Relaxed point defects in WN2 (P6422)

Each is one defect in a periodic cell, named by the atoms that it adds and removes. Nearby atoms may have rearranged, and its site needn't be the most stable one. Unless it was free, the lattice is the bulk crystal's, which may come from another functional.

Ge in place of one N atom (GeN35W18, charge -1), loosely relaxed in r2SCAN:
54
Lattice="8.7116 5.0296 0 0 10.0593 0 0 0 12.7831" pbc="T T T"
W 0.138 5.075 0.221
N 4.663 3.989 0.797
N 6.509 6.407 0.91
N 4.016 11.055 0.882
N 1.409 6.039 1.147
N 1.816 9.018 1.087
N 7.885 9.114 1.441
W 4.324 2.534 1.89
W 1.564 7.554 2.191
W 7.192 7.552 2.187
N 2.838 2.868 2.917
N 5.759 12.319 3.017
Ge 0.034 0.971 3.222
N 0.002 7.799 3.156
N 3.007 7.344 3.324
N 5.939 7.87 3.515
W 1.588 2.526 4.241
W 7.175 12.584 4.161
W 4.411 7.575 4.496
N 0.822 4.06 4.974
N 6.844 3.997 5.24
N 7.323 11.103 5.247
N 2.23 1.372 5.534
N 4.641 6.041 5.534
N 4.062 9.031 5.588
W 8.556 10.086 6.173
W 5.828 4.964 6.444
W 2.983 10.133 6.595
N 0.919 6.186 7.188
N 7.629 8.951 7.297
N 1.643 9.127 7.402
N 4.911 3.782 7.542
N 6.936 6.018 7.483
N 4.02 10.977 7.88
W 1.357 7.559 8.352
W 7.269 7.563 8.447
W 4.435 12.537 8.76
N 2.906 7.115 9.247
N 0.017 2.254 9.543
N 5.791 8.007 9.462
N 0.02 7.804 9.614
N 2.942 3.011 9.717
N 5.826 12.175 9.93
W 4.282 7.525 10.418
W 1.433 2.568 10.688
W 7.362 12.621 10.844
N 4.666 6.009 11.379
N 3.783 8.883 11.571
N 1.739 1.045 11.69
N 7.049 4.151 11.746
N 1.001 3.961 11.809
N 7.757 11.279 12.06
W 5.736 5.134 12.614
W 2.844 10.017 12.697

Ge in place of one N atom (GeN35W18, atomic moments summing to 0.7 μB), loosely relaxed in r2SCAN:
54
Lattice="8.7116 5.0296 0 0 10.0593 0 0 0 12.7831" pbc="T T T"
W 0.151 5.072 0.209
N 4.639 3.975 0.806
N 6.488 6.404 0.896
N 4.046 11.06 0.862
N 1.402 6.063 1.142
N 1.824 9.046 1.121
N 7.897 9.078 1.415
W 4.319 2.519 1.896
W 7.167 7.548 2.162
W 1.566 7.564 2.2
N 2.813 2.845 2.928
N 5.753 12.315 3.017
Ge 0.046 0.895 3.182
N 0.016 7.813 3.18
N 3.01 7.332 3.334
N 5.964 7.855 3.515
W 7.175 12.594 4.162
W 1.59 2.521 4.262
W 4.415 7.56 4.497
N 0.82 4.04 4.994
N 6.856 4.023 5.22
N 7.334 11.115 5.244
N 2.208 1.366 5.548
N 4.634 6.039 5.537
N 4.064 9.014 5.582
W 8.55 10.088 6.185
W 5.836 4.969 6.449
W 2.985 10.116 6.598
N 0.925 6.169 7.189
N 7.61 8.967 7.309
N 1.656 9.109 7.41
N 4.931 3.78 7.539
N 6.94 6.028 7.48
N 4.022 10.967 7.864
W 1.357 7.543 8.361
W 7.264 7.571 8.456
W 4.44 12.527 8.749
N 2.9 7.093 9.255
N 5.776 7.995 9.468
N 0.012 2.269 9.553
N 0.012 7.791 9.61
N 2.95 2.997 9.706
N 5.821 12.153 9.922
W 4.273 7.509 10.425
W 1.441 2.568 10.685
W 7.355 12.599 10.837
N 4.657 5.986 11.381
N 3.77 8.869 11.577
N 1.749 1.045 11.692
N 1.036 3.967 11.811
N 7.026 4.119 11.752
N 7.758 11.245 12.042
W 5.717 5.11 12.611
W 2.852 10.018 12.698

Ge in place of one N atom (GeN35W18, charge +1), loosely relaxed in r2SCAN:
54
Lattice="8.7116 5.0296 0 0 10.0593 0 0 0 12.7831" pbc="T T T"
W 0.167 5.28 0.013
W 2.73 10.23 0.207
N 6.75 6.48 0.584
N 1.229 6.508 0.942
N 4.886 4.051 0.99
N 4.05 11.203 1.05
N 7.984 9.187 1.184
N 1.546 9.584 1.619
W 7.411 7.564 1.887
W 4.485 2.628 2.089
W 1.599 7.74 2.257
Ge 0.302 0.693 2.798
N 2.999 3.043 3.135
N 3.215 7.329 3.075
N 5.934 12.348 3.186
N 6.248 7.71 3.293
N 0.266 7.746 3.491
W 1.678 2.382 4.218
W 4.647 7.456 4.247
W 7.332 12.535 4.385
N 0.694 3.635 5.152
N 4.83 5.939 5.287
N 7.464 10.977 5.343
N 2.303 11.098 5.294
N 4.323 8.858 5.393
N 7.003 13.932 5.542
W 8.552 9.85 6.333
W 3.121 9.866 6.391
W 5.793 4.921 6.501
N 1.831 8.779 7.175
N 1.034 5.836 7.304
N 4.663 3.771 7.402
N 7.488 8.907 7.516
N 6.637 6.042 7.712
N 4 10.862 7.662
W 1.336 7.4 8.304
W 4.265 12.446 8.57
W 7.02 7.573 8.698
N 8.546 12.875 9.291
N 2.739 2.789 9.538
N 2.713 7.174 9.502
N 5.546 8.09 9.729
N 5.669 12.14 9.724
N 8.472 7.288 9.809
W 7.226 12.62 10.57
W 1.336 2.638 10.716
W 4.054 7.601 10.7
N 6.859 4.131 11.492
N 4.464 6.03 11.56
N 1.167 4.221 11.657
N 7.697 11.274 11.757
N 1.738 1.273 11.918
N 3.49 8.892 11.968
W 5.744 5.147 12.552

Ta in place of one W atom (N36TaW17, charge +1), loosely relaxed in r2SCAN:
54
Lattice="8.7116 5.0296 0 0 10.0593 0 0 0 12.7831" pbc="T T T"
W 5.745 4.934 0.169
N 4.129 10.415 0.44
N 1.474 8.715 0.678
N 4.741 3.507 0.921
N 7.529 8.72 0.939
N 0.943 5.811 1.159
N 6.787 5.791 1.432
W 4.397 11.995 1.842
W 1.276 7.439 1.983
W 7.206 7.429 2.225
N 2.945 2.348 2.935
N 2.802 7.327 3.032
N 5.786 11.835 3.017
N 8.54 12.939 3.059
N 5.746 7.958 3.232
N 8.696 7.281 3.334
W 1.561 2.537 4.237
W 4.213 7.579 4.199
W 7.187 12.481 4.192
N 6.684 3.923 5.142
N 4.516 6.037 5.183
N 1.337 4.08 5.325
N 1.793 1.139 5.427
N 3.79 8.963 5.366
N 7.972 11.282 5.397
W 5.709 5.104 6.237
W 0.345 5.196 6.481
W 2.868 10.113 6.473
N 6.673 6.345 7.237
N 4.747 4.057 7.409
N 7.878 9.167 7.43
N 4.068 11.163 7.393
N 1.354 6.255 7.757
N 1.919 9.113 7.76
W 7.204 7.708 8.399
W 4.372 2.592 8.47
W 1.625 7.726 8.896
N 8.671 7.107 9.299
N 2.868 2.94 9.464
N 5.793 12.31 9.625
N 0.025 7.993 9.69
N 5.902 8.111 9.714
W 1.339 2.539 10.451
N 2.906 8.129 10.527
W 7.221 12.636 10.733
W 4.715 7.982 11.157
N 1.651 1.067 11.477
N 0.875 3.963 11.546
N 6.858 4.058 11.766
N 7.516 11.162 11.826
N 4.906 6.339 12.036
Ta 2.497 9.571 12.136
N 4.595 9.398 12.437
W 8.561 9.935 12.758

Ta in place of one W atom (N36TaW17, atomic moments summing to 0.6 μB), loosely relaxed in r2SCAN:
54
Lattice="8.7116 5.0296 0 0 10.0593 0 0 0 12.7831" pbc="T T T"
Ta 3.168 9.815 0.326
N 7.561 8.999 0.907
N 4.67 4.106 1.037
N 6.899 6.067 0.965
N 1.079 5.887 1.08
N 1.833 8.822 1.241
N 4.031 11.214 1.284
W 7.24 7.549 2.019
W 4.336 2.7 2.215
W 1.477 7.315 2.216
N 8.7 7.222 3.102
N 5.769 7.907 3.08
N 2.95 6.863 3.243
N 2.853 3.11 3.253
N 5.779 12.471 3.335
N 0.058 7.661 3.352
W 1.388 2.606 4.244
W 4.383 7.472 4.225
W 7.265 12.585 4.415
N 3.881 8.964 5.197
N 1.828 1.125 5.266
N 0.894 4.01 5.344
N 4.92 6.116 5.359
N 7.402 11.083 5.498
N 7.085 14.087 5.492
W 2.901 10.082 6.289
W 5.902 5.045 6.487
W 8.605 10.084 6.488
N 4.055 11.094 7.322
N 4.754 3.929 7.428
N 0.996 6.189 7.449
N 1.844 9.06 7.412
N 6.801 6.13 7.679
N 7.707 8.968 7.661
W 1.448 7.631 8.506
W 4.416 12.502 8.455
W 7.253 7.557 8.75
N 2.907 2.766 9.514
N 2.936 7.188 9.542
N 5.89 12.078 9.497
N 0.005 8.081 9.582
N 0.039 1.983 9.739
N 5.788 8.079 9.784
W 7.274 12.593 10.617
W 1.612 2.218 10.675
W 4.184 7.882 10.704
N 3.325 9.602 11.062
N 2.432 10.615 11.386
N 6.633 3.988 11.585
N 7.877 11.107 11.596
N 1.211 3.583 11.857
N 4.599 6.464 11.875
W 0.096 4.887 12.686
W 5.674 5.164 12.698

Zr in place of one W atom (N36W17Zr, charge -2), loosely relaxed in r2SCAN:
54
Lattice="8.7116 5.0296 0 0 10.0593 0 0 0 12.7831" pbc="T T T"
W 5.832 5.034 0.002
Zr 2.905 10.066 0
N 4.765 4.029 1.087
N 1.062 6.033 1.075
N 6.91 6.101 1.068
N 7.613 9.005 1.068
N 1.706 8.914 1.154
N 4.074 11.217 1.179
W 7.271 7.552 2.131
W 4.381 2.576 2.189
W 1.436 7.495 2.171
N 0.013 2.11 3.189
N 2.888 2.952 3.25
N 2.944 7.124 3.214
N 5.822 7.945 3.202
N 5.821 12.175 3.27
N 8.707 12.939 3.268
W 1.445 2.521 4.274
W 4.369 7.553 4.264
W 7.259 12.573 4.309
N 1.817 1.06 5.346
N 1.053 3.988 5.317
N 4.727 6.08 5.317
N 3.97 9.009 5.331
N 6.896 3.994 5.353
N 7.597 11.099 5.372
W 5.804 5.038 6.388
W 2.904 10.068 6.392
W 8.705 10.068 6.399
N 6.909 6.067 7.422
N 1.823 9.011 7.443
N 7.599 9.026 7.422
N 3.991 11.112 7.447
N 4.728 3.991 7.459
N 1.069 6.077 7.475
W 7.26 7.547 8.474
W 1.449 7.552 8.516
W 4.371 12.578 8.51
N 2.936 2.936 9.549
N 8.704 7.153 9.506
N 5.824 7.919 9.53
N 2.877 7.113 9.556
N 0.007 7.944 9.592
N 5.812 12.173 9.585
W 1.433 2.562 10.596
W 4.377 7.487 10.609
W 7.263 12.575 10.651
N 1.72 1.136 11.602
N 4.076 8.9 11.63
N 1.042 4.009 11.701
N 4.749 6.025 11.701
N 7.613 11.119 11.708
N 6.901 14.023 11.715
W 8.695 10.063 12.779

Zr in place of one W atom (N36W17Zr), loosely relaxed in r2SCAN:
54
Lattice="8.7116 5.0296 0 0 10.0593 0 0 0 12.7831" pbc="T T T"
W 0.045 5.036 0.038
Zr 3.097 9.585 0.18
N 3.397 11.639 0.539
N 6.804 6.254 0.933
N 7.537 9.078 1.022
N 4.741 4.152 1.171
N 1.158 5.84 1.245
N 1.653 8.696 1.247
W 4.122 2.629 1.953
W 7.138 7.647 2.098
W 1.32 7.321 2.355
N 5.463 11.898 2.983
N 2.736 3.078 3.079
N 5.598 8.022 3.058
N 8.555 7.241 3.221
N 8.407 12.59 3.264
N 2.778 7.1 3.504
W 1.341 2.668 4.216
W 6.87 12.276 4.201
W 4.325 7.629 4.349
N 0.965 4.164 5.229
N 6.555 13.8 5.216
N 1.848 1.263 5.31
N 3.973 9.162 5.322
N 7.202 10.864 5.376
N 4.964 6.288 5.462
W 5.924 5.02 6.403
W 8.542 10.057 6.398
W 2.918 10.25 6.379
N 0.79 6.309 7.315
N 7.272 5.833 7.409
N 1.85 9.156 7.411
N 3.98 11.308 7.469
N 4.782 4.156 7.577
N 7.943 8.758 7.587
W 1.483 7.64 8.406
W 4.481 2.637 8.585
W 7.627 7.234 8.592
N 3.023 7.044 9.226
N 6.097 7.557 9.535
N 6.019 12.244 9.517
N 0.218 8.067 9.69
N 0.342 1.825 9.8
N 3.106 2.973 9.78
W 4.446 7.329 10.403
W 7.416 12.664 10.66
W 1.706 2.492 10.87
N 4.069 8.758 11.429
N 4.628 5.899 11.576
N 1.108 3.977 11.727
N 6.912 3.997 11.744
N 7.809 11.238 11.772
N 2.455 11.45 12.292
W 5.784 5.081 12.738

Zr in place of one W atom (N36W17Zr, charge +2), loosely relaxed in r2SCAN:
54
Lattice="8.7116 5.0296 0 0 10.0593 0 0 0 12.7831" pbc="T T T"
N 3.451 11.371 0.738
N 6.762 6.16 0.827
N 7.415 9.003 0.805
Zr 3.723 9.159 0.867
N 4.635 4.07 1.062
N 0.935 5.876 1.214
N 1.901 8.636 1.471
W 6.876 7.668 1.913
W 4.039 2.719 2.097
W 1.261 7.26 2.438
N 5.093 8.133 2.506
N 2.461 3.104 2.923
N 8.162 7.409 3.219
N 5.345 12.143 3.242
N 8.365 12.705 3.3
N 2.59 6.827 3.699
W 1.068 2.698 4.137
W 4.17 7.633 4.167
W 6.883 12.46 4.347
N 3.775 9.183 5.09
N 1.638 1.286 5.179
N 0.835 4.14 5.223
N 6.662 3.951 5.335
N 5.056 6.47 5.299
N 7.255 11.08 5.533
W 2.841 10.347 6.209
W 5.905 5.227 6.426
W 8.601 10.176 6.479
N 3.95 11.474 7.21
N 1.016 6.347 7.292
N 1.903 9.279 7.363
N 7.196 6.073 7.466
N 4.75 4.295 7.572
N 8.004 8.945 7.738
W 1.581 7.758 8.382
W 4.509 2.677 8.45
W 7.669 7.394 8.696
N 3.1 7.317 9.315
N 6.074 12.233 9.295
N 0.224 8.117 9.593
N 6.187 7.715 9.7
N 3.223 2.759 9.849
N 0.417 1.876 9.87
W 4.544 7.303 10.519
W 7.465 12.542 10.51
W 1.839 2.326 10.937
N 4.764 5.638 11.345
N 7.981 11.004 11.454
N 6.949 13.78 11.762
N 1.341 3.781 11.884
N 4.223 8.44 11.864
N 2.816 11.072 12.485
W 5.821 4.913 12.64
W 0.073 4.92 12.707

Zr in place of one W atom (N36W17Zr, charge +1, atomic moments summing to 0.7 μB), loosely relaxed in r2SCAN:
54
Lattice="8.7116 5.0296 0 0 10.0593 0 0 0 12.7831" pbc="T T T"
W 5.751 4.937 0.167
N 4.116 10.379 0.402
N 1.423 8.656 0.767
N 4.748 3.488 0.911
N 7.51 8.695 0.906
N 0.921 5.775 1.173
N 6.766 5.779 1.427
W 4.401 12.007 1.845
W 1.267 7.398 2.035
W 7.205 7.436 2.212
N 2.949 2.349 2.922
N 5.767 11.823 3.027
N 2.829 7.313 3.056
N 8.528 12.916 3.116
N 5.759 7.986 3.215
N 8.693 7.288 3.315
W 1.559 2.531 4.224
W 4.235 7.591 4.204
W 7.17 12.455 4.218
N 6.673 3.902 5.163
N 4.552 6.051 5.182
N 1.346 4.072 5.296
N 1.786 1.134 5.408
N 3.809 8.977 5.368
N 7.941 11.244 5.414
W 5.713 5.093 6.246
W 0.345 5.166 6.467
W 2.866 10.115 6.466
N 6.705 6.312 7.251
N 4.717 4.075 7.407
N 7.896 9.124 7.416
N 4.054 11.171 7.398
N 1.353 6.222 7.725
N 1.909 9.102 7.725
W 7.238 7.671 8.399
W 4.387 2.598 8.469
W 1.643 7.694 8.853
N 8.693 7.081 9.294
N 2.916 2.951 9.492
N 5.839 12.331 9.596
N 5.927 8.089 9.727
N 0.085 7.982 9.76
N 2.966 7.988 10.349
W 1.341 2.624 10.453
W 7.236 12.66 10.74
W 4.72 7.942 11.114
N 0.831 4.095 11.487
N 1.618 1.271 11.571
N 6.865 4.109 11.762
N 7.456 11.225 11.872
N 4.883 6.351 12.029
Zr 2.314 9.513 12.006
N 4.525 9.42 12.399
W 8.528 9.965 12.757

Sb in place of one W atom (N36SbW17, charge +1), loosely relaxed in r2SCAN:
54
Lattice="8.7116 5.0296 0 0 10.0593 0 0 0 12.7831" pbc="T T T"
W 8.613 10.16 0.07
N 4.622 10.53 0.353
N 4.8 3.665 0.801
N 7.537 8.941 1.01
N 6.812 5.947 1.055
N 0.945 6.122 1.217
N 1.773 9.008 1.231
W 4.487 12.231 1.803
W 7.254 7.483 2.092
W 1.399 7.587 2.278
N 3.012 2.522 2.819
N 5.832 12.063 3.007
N 0.028 2.124 3.127
N 5.84 7.857 3.195
N 2.915 7.208 3.299
N 8.65 13.057 3.378
W 1.572 2.462 4.077
W 4.389 7.548 4.325
W 7.198 12.5 4.311
N 1.233 3.93 5.156
N 1.872 11.097 5.193
N 7.753 11.059 5.35
N 4.731 6.087 5.411
N 4.047 9.026 5.385
N 6.681 13.878 5.432
W 0.192 4.956 6.346
W 2.873 10.061 6.361
W 5.735 5.014 6.513
N 1.283 6.009 7.422
N 7.862 8.91 7.449
N 1.762 8.959 7.362
N 3.834 11.161 7.486
N 4.579 4.032 7.569
N 6.745 6.121 7.631
W 1.551 7.519 8.486
W 4.285 2.519 8.587
W 7.239 7.607 8.625
N 0.025 7.8 9.5
N 5.805 12.146 9.582
N 2.894 2.839 9.741
N 8.642 7.149 9.722
N 3.013 7.506 9.678
N 5.812 8.178 9.756
W 7.245 12.661 10.596
W 1.379 2.585 10.796
W 4.362 7.975 10.876
N 6.772 4.228 11.469
N 0.977 4.156 11.76
N 7.557 11.347 11.838
N 1.725 1.24 11.949
N 4.671 6.509 11.891
Sb 1.622 9.299 12.048
N 4.583 9.675 12.349
W 5.727 5.082 12.686

Sb in place of one W atom (N36SbW17, charge +3), loosely relaxed in r2SCAN:
54
Lattice="8.7116 5.0296 0 0 10.0593 0 0 0 12.7831" pbc="T T T"
W 0.017 4.838 0.009
W 5.705 4.997 0.108
N 4.777 10.011 0.337
N 1.591 8.648 0.555
N 4.448 10.861 0.974
N 4.417 4.01 1.081
N 7.67 8.765 1.072
N 1.084 5.805 1.151
N 6.695 5.931 1.286
W 1.406 7.463 1.919
W 4.217 2.585 2.181
W 7.225 7.455 2.274
N 2.917 7.366 3.006
N 8.662 13.017 2.99
N 2.753 2.767 3.224
N 5.673 12.429 3.19
N 5.801 8.043 3.258
N 8.605 7.076 3.459
W 4.275 7.621 4.225
W 7.284 12.769 4.156
W 1.353 2.522 4.465
N 6.946 4.187 5.191
N 4.622 6.1 5.243
N 7.642 11.299 5.214
N 3.853 9.043 5.335
N 0.985 4.063 5.413
N 1.81 1.163 5.632
W 5.77 5.112 6.303
W 8.538 10.187 6.365
W 2.951 10.088 6.544
N 7.302 9.133 7.224
N 4.821 3.932 7.364
N 6.753 6.223 7.425
N 4.162 11.073 7.539
N 0.683 6.246 7.638
N 1.985 8.934 7.682
W 7.179 7.711 8.398
W 4.591 12.576 8.531
W 1.569 7.452 8.652
N 0.095 2.429 9.203
N 3.149 6.697 9.317
N 6.196 12.324 9.517
N 3.145 2.842 9.629
N 5.78 8.032 9.671
N 0.539 8.054 10.217
W 1.497 2.483 10.441
W 4.311 7.427 10.513
W 7.444 12.581 10.83
N 1.6 10.947 11.292
Sb 1.982 9.046 11.472
N 1.06 3.818 11.681
N 4.784 6.201 11.76
N 7.629 11.035 11.791
N 6.797 13.915 11.937

Sb in place of one W atom (N36SbW17, atomic moments summing to 0.7 μB), loosely relaxed in r2SCAN:
54
Lattice="8.7116 5.0296 0 0 10.0593 0 0 0 12.7831" pbc="T T T"
W 8.608 10.133 0.069
N 4.504 10.566 0.373
N 4.81 3.631 0.757
N 7.527 8.923 0.999
N 6.801 5.92 1.127
N 0.945 6.069 1.239
N 1.696 8.99 1.232
W 4.498 12.132 1.718
W 7.251 7.466 2.099
W 1.37 7.563 2.275
N 3.011 2.425 2.772
N 5.845 11.988 2.964
N 0.05 2.117 3.114
N 5.845 7.851 3.218
N 2.9 7.231 3.301
N 8.613 13.033 3.355
W 1.6 2.458 4.05
W 4.381 7.551 4.321
W 7.162 12.466 4.282
N 1.268 3.945 5.148
N 1.897 11.108 5.194
N 7.781 11.06 5.343
N 4.706 6.077 5.397
N 4.062 9.028 5.393
N 6.648 13.863 5.406
W 0.229 4.975 6.349
W 2.901 10.079 6.365
W 5.725 5.015 6.492
N 7.86 8.933 7.427
N 1.801 8.989 7.388
N 1.293 6.03 7.469
N 3.888 11.164 7.482
N 4.579 4.04 7.565
N 6.715 6.149 7.61
W 1.584 7.566 8.535
W 4.303 2.53 8.59
W 7.218 7.638 8.607
N 0.053 7.87 9.526
N 5.83 12.196 9.581
N 2.892 2.833 9.726
N 8.639 7.174 9.665
N 3.002 7.658 9.774
N 5.842 8.224 9.799
W 7.266 12.687 10.618
W 1.369 2.568 10.767
W 4.426 8.056 10.979
N 6.814 4.234 11.489
N 0.975 4.116 11.76
N 7.589 11.337 11.83
N 1.669 1.195 11.896
N 4.721 6.51 11.927
Sb 1.614 9.27 12.042
N 4.449 9.637 12.34
W 5.718 5.069 12.711

Sb in place of one W atom (N36SbW17, charge +2, atomic moments summing to 0.7 μB), loosely relaxed in r2SCAN:
54
Lattice="8.7116 5.0296 0 0 10.0593 0 0 0 12.7831" pbc="T T T"
W 8.591 10.163 0.058
N 4.562 10.468 0.311
N 4.823 3.639 0.829
N 7.519 8.936 0.99
N 6.835 5.934 1.077
N 0.92 6.134 1.206
N 1.698 9.058 1.229
W 4.48 12.202 1.811
W 7.254 7.492 2.097
W 1.38 7.592 2.267
N 3.023 2.518 2.831
N 5.826 12.006 3.003
N 0.043 2.164 3.12
N 5.839 7.866 3.2
N 2.909 7.223 3.266
N 8.641 13.033 3.367
W 1.582 2.478 4.086
W 4.377 7.553 4.313
W 7.192 12.463 4.304
N 1.273 3.955 5.169
N 1.85 11.107 5.204
N 4.725 6.088 5.396
N 4.014 9.023 5.378
N 7.793 11.062 5.365
N 6.66 13.855 5.385
W 0.238 4.969 6.359
W 2.853 10.064 6.363
W 5.743 5.004 6.471
N 7.908 8.884 7.423
N 1.759 8.965 7.393
N 4.602 4.03 7.544
N 1.312 6.026 7.47
N 3.824 11.166 7.477
N 6.819 6.078 7.569
W 1.55 7.541 8.527
W 4.275 2.528 8.569
W 7.298 7.551 8.563
N 8.707 12.832 9.485
N 5.779 12.137 9.575
N 2.898 2.865 9.742
N 8.689 7.113 9.681
N 5.844 8.075 9.704
N 2.976 7.633 9.808
W 7.22 12.637 10.582
W 1.383 2.62 10.778
W 4.455 7.925 10.863
N 6.824 4.199 11.5
N 0.95 4.19 11.711
N 7.52 11.321 11.823
N 4.725 6.44 11.868
N 1.724 1.314 12.008
Sb 1.195 9.478 12.154
N 4.542 9.615 12.315
W 5.757 5.048 12.715

C in place of one N atom (CN35W18, charge +1), loosely relaxed in r2SCAN:
54
Lattice="8.7116 5.0296 0 0 10.0593 0 0 0 12.7831" pbc="T T T"
W 2.898 10.123 0.062
W 6.364 4.923 0.501
N 7.452 9.074 0.766
N 0.885 6.194 0.928
N 1.776 9.087 1.133
N 3.975 11.18 1.108
N 5.057 3.964 1.398
W 6.635 7.603 1.452
N 7.558 5.742 1.822
W 1.235 7.603 2.098
W 4.246 2.514 2.3
C 8.208 6.615 2.57
N 5.39 8.031 2.688
N 2.539 2.693 3.075
N 8.405 12.953 3.066
N 2.597 7.141 3.278
N 5.536 12.066 3.534
W 1.028 2.211 4.052
W 4.177 7.641 4.081
W 7.124 12.576 4.363
N 0.62 3.686 5.117
N 4.807 6.268 5.134
N 1.579 0.913 5.224
N 3.906 9.127 5.15
N 6.831 4.053 5.362
N 7.79 11.253 5.478
W 5.737 5.187 6.322
W 2.847 10.058 6.336
W 0.067 4.969 6.4
N 4.562 4.143 7.3
N 3.889 11.256 7.282
N 1.312 5.899 7.489
N 6.722 6.255 7.485
N 2.188 8.771 7.528
N 7.631 9.117 7.556
W 4.389 2.648 8.37
W 1.793 7.323 8.628
W 7.274 7.624 8.591
N 5.951 12.542 9.378
N 0.11 2.104 9.468
N 3.007 2.923 9.559
N 0.289 7.82 9.591
N 3.21 6.981 9.902
N 5.962 7.937 9.905
W 7.397 12.707 10.539
W 1.521 2.545 10.589
W 4.609 7.501 11.04
N 7.558 11.115 11.446
N 1.06 4.029 11.585
N 1.881 1.126 11.738
N 4.016 9.018 11.816
N 7.116 14.038 11.859
W 8.635 10.14 12.576
N 5.593 6.582 12.677

C in place of one N atom (CN35W18, charge +3), loosely relaxed in r2SCAN:
54
Lattice="8.7116 5.0296 0 0 10.0593 0 0 0 12.7831" pbc="T T T"
W 2.898 10.115 0.079
W 6.311 4.887 0.432
N 7.421 9.019 0.665
N 0.878 6.17 0.963
N 1.776 9.064 1.118
N 4.017 11.121 1.186
N 5.053 3.912 1.305
W 6.53 7.619 1.372
N 7.559 5.765 1.775
W 1.243 7.578 2.112
W 4.259 2.474 2.311
C 8.104 6.633 2.522
N 5.382 8.078 2.677
N 2.535 2.7 3.115
N 8.425 12.95 3.107
N 2.604 7.113 3.284
N 5.518 12.114 3.549
W 1.075 2.248 4.113
W 4.181 7.631 4.082
W 7.148 12.582 4.393
N 4.856 6.27 5.113
N 0.662 3.698 5.154
N 3.891 9.099 5.167
N 1.579 0.936 5.26
N 6.869 4.052 5.383
N 7.773 11.249 5.512
W 5.764 5.194 6.338
W 0.074 4.988 6.443
W 2.86 10.054 6.353
N 4.586 4.153 7.317
N 3.908 11.261 7.26
N 1.323 5.906 7.5
N 6.743 6.262 7.489
N 2.203 8.789 7.553
N 7.66 9.122 7.597
W 4.396 2.641 8.358
W 1.795 7.335 8.632
W 7.286 7.622 8.619
N 5.971 12.48 9.349
N 0.106 2.091 9.522
N 3.011 2.896 9.543
N 0.277 7.835 9.569
N 3.196 6.97 9.895
N 5.951 7.93 9.903
W 7.39 12.705 10.495
W 1.536 2.557 10.601
W 4.58 7.51 11.02
N 7.602 11.148 11.448
N 1.094 4.077 11.56
N 1.904 1.17 11.799
N 3.984 9.035 11.794
N 7.036 14.089 11.778
N 5.515 6.558 12.646
W 8.646 10.136 12.562

C in place of one N atom (CN35W18, atomic moments summing to 0.6 μB), relaxed in r2SCAN:
54
Lattice="8.7116 5.0296 0 0 10.0593 0 0 0 12.7831" pbc="T T T"
W 0.006 5.036 0.043
N 4.678 3.951 1.001
N 1.117 6.116 1.03
N 4.039 11.064 1.038
N 6.825 6.043 1.052
N 1.839 9.037 1.055
N 7.743 9.003 1.204
W 7.199 7.506 2.125
W 1.495 7.566 2.111
W 4.39 12.546 2.088
C 0.043 2.033 3.141
N 5.868 12.2 3.134
N 2.954 2.839 3.177
N 2.947 7.144 3.161
N 0.054 7.931 3.199
N 5.831 7.878 3.328
W 7.284 12.609 4.238
W 1.51 2.492 4.285
W 4.334 7.512 4.321
N 1.023 4.001 5.252
N 6.879 4.03 5.268
N 7.614 11.17 5.341
N 1.759 1.029 5.364
N 4.648 6.04 5.393
N 3.906 8.967 5.386
W 5.82 5.029 6.397
W 2.837 10.028 6.442
W 8.702 10.074 6.352
N 1.103 6.058 7.423
N 6.897 6.1 7.441
N 7.639 9.012 7.427
N 4.84 3.91 7.491
N 1.737 9 7.504
N 3.888 11.115 7.487
W 1.446 7.488 8.527
W 7.296 7.557 8.499
W 4.374 12.544 8.552
N 0.057 2.121 9.536
N 2.961 7.108 9.5
N 2.951 2.968 9.62
N 5.858 7.939 9.592
N 5.798 12.047 9.613
N 0.019 7.765 9.668
W 1.47 2.552 10.641
W 4.372 7.538 10.606
W 7.229 12.491 10.692
N 1.851 1.101 11.711
N 1.024 3.997 11.696
N 4.714 6.085 11.683
N 3.93 8.986 11.657
N 6.836 14.002 11.668
N 7.535 11.078 11.842
W 5.768 5.006 12.742
W 2.917 10.07 12.753

C in place of one N atom (CN35W18, charge +2, atomic moments summing to 0.8 μB), loosely relaxed in r2SCAN:
54
Lattice="8.7116 5.0296 0 0 10.0593 0 0 0 12.7831" pbc="T T T"
W 5.771 5.046 0.128
N 1.229 6.073 1.029
N 3.998 11.119 1.012
N 4.573 3.986 1.15
N 1.766 9.027 1.071
N 7.727 9.012 1.143
N 6.935 6.123 1.154
W 4.04 2.53 2.092
W 1.439 7.552 2.131
W 7.444 7.549 2.158
N 2.02 2.558 2.483
C 0.803 2.438 2.875
N 8.544 12.785 3.061
N 2.959 7.304 3.192
N 5.385 12.289 3.332
N 6.101 7.833 3.378
W 7.066 12.545 4.174
W 4.457 7.526 4.265
W 1.925 2.747 4.585
N 6.893 14.037 5.23
N 4.666 6.005 5.28
N 7.46 11.124 5.286
N 1.093 4.115 5.423
N 4.11 8.933 5.404
N 2.148 11.27 5.5
W 5.784 4.969 6.341
W 8.536 10.13 6.414
W 3.097 10 6.513
N 4.751 3.809 7.346
N 7.48 8.977 7.385
N 6.798 6.036 7.454
N 0.759 6.186 7.548
N 1.946 8.956 7.497
N 4.195 10.916 7.657
W 7.201 7.519 8.485
W 1.424 7.567 8.596
W 4.443 12.513 8.561
N 8.708 7.194 9.504
N 2.939 2.838 9.563
N 2.883 7.002 9.585
N 5.767 7.871 9.609
N 0.085 8.127 9.735
N 5.907 12.306 9.669
W 1.447 2.502 10.599
W 4.312 7.489 10.655
W 7.336 12.661 10.75
N 1.775 1.046 11.698
N 1.081 3.963 11.677
N 3.854 8.973 11.653
N 7.745 11.142 11.735
N 4.776 6.11 11.828
N 6.833 3.972 11.901
W 0.092 5.049 12.781
W 2.852 10.054 12.753
